Relaxed point defects in GeTe2Sr2Ba2 (Fdd2)

Each is one defect in a periodic cell, named by the atoms that it adds and removes. Nearby atoms may have rearranged, and its site needn't be the most stable one. Unless it was free, the lattice is the bulk crystal's, which may come from another functional.

One Te vacancy (Ba24Ge12Sr24Te23), relaxed in r2SCAN+rVV10:
83
Lattice="13.8799 0 0 0 14.3471 0 -20.8199 0 15.435" pbc="T T T"
Ba 12.162 2.723 0.452
Ba 8.601 4.42 0.504
Ba 5.295 9.863 0.473
Ba 1.874 11.719 0.504
Te 9.379 0.905 1.323
Te 11.425 6.237 1.335
Te 2.475 8.112 1.335
Sr 5.934 1.557 2.014
Sr 0.86 5.373 2.12
Sr -0.831 8.994 2.095
Sr 7.831 12.478 2.13
Ge 3.474 3.563 2.456
Ge 10.428 10.745 2.493
Ba 1.747 0.87 3.029
Ba 5.179 6.285 3.039
Ba -1.762 13.473 3.04
Ba 8.732 8.022 3.051
Te -1.033 2.652 3.9
Te 7.978 4.539 3.936
Te 5.93 9.798 3.915
Te 1.036 11.692 3.902
Sr -4.353 1.766 4.651
Sr -2.612 5.389 4.699
Sr 2.615 8.927 4.686
Sr 4.313 12.516 4.726
Ge 6.906 14.31 4.97
Ge 0.003 7.17 5.052
Ba 5.245 2.714 5.538
Ba 1.688 4.445 5.62
Ba -1.694 9.894 5.603
Ba -5.252 11.613 5.625
Te 2.448 0.937 6.479
Te 4.479 6.235 6.475
Te -4.483 8.114 6.497
Te -2.465 13.415 6.482
Sr -0.869 1.807 7.259
Sr -6.084 5.365 7.261
Sr -7.801 8.968 7.276
Sr 0.848 12.547 7.275
Ge -3.468 3.59 7.629
Ge 3.473 10.767 7.625
Ba -5.164 0.875 8.179
Ba -1.773 6.318 8.186
Ba 1.771 8.047 8.187
Ba -8.72 13.491 8.187
Te -7.959 2.663 9.019
Te 1.015 4.533 9.058
Te -1.019 9.844 9.056
Te -5.922 11.71 9.07
Sr -11.269 1.795 9.83
Sr -9.552 5.399 9.832
Sr -4.33 8.964 9.838
Sr -2.608 12.585 9.881
Ge 0.004 0.012 10.208
Ge -6.946 7.187 10.195
Ba -1.7 2.731 10.751
Ba -5.246 4.469 10.755
Ba -8.637 9.907 10.766
Ba -12.182 11.634 10.762
Te -4.495 0.94 11.613
Te -2.456 6.26 11.628
Te -11.429 8.115 11.629
Te -9.39 13.42 11.628
Sr -7.806 1.82 12.383
Sr -13.02 5.373 12.422
Sr -14.731 8.998 12.409
Sr -6.087 12.548 12.446
Ge -10.41 3.584 12.764
Ge -3.454 10.784 12.811
Ba -12.119 0.862 13.313
Ba -8.738 6.323 13.329
Ba -5.167 8.06 13.341
Ba -15.668 13.499 13.412
Te -14.907 2.665 14.183
Te -5.945 4.568 14.19
Te -7.928 9.856 14.21
Te -12.856 11.688 14.198
Sr -18.251 1.846 14.94
Sr -16.49 5.408 14.977
Sr -11.249 8.956 14.994
Sr -9.538 12.574 14.983
Ge -13.864 7.166 15.346
Ge -6.922 0.004 15.357
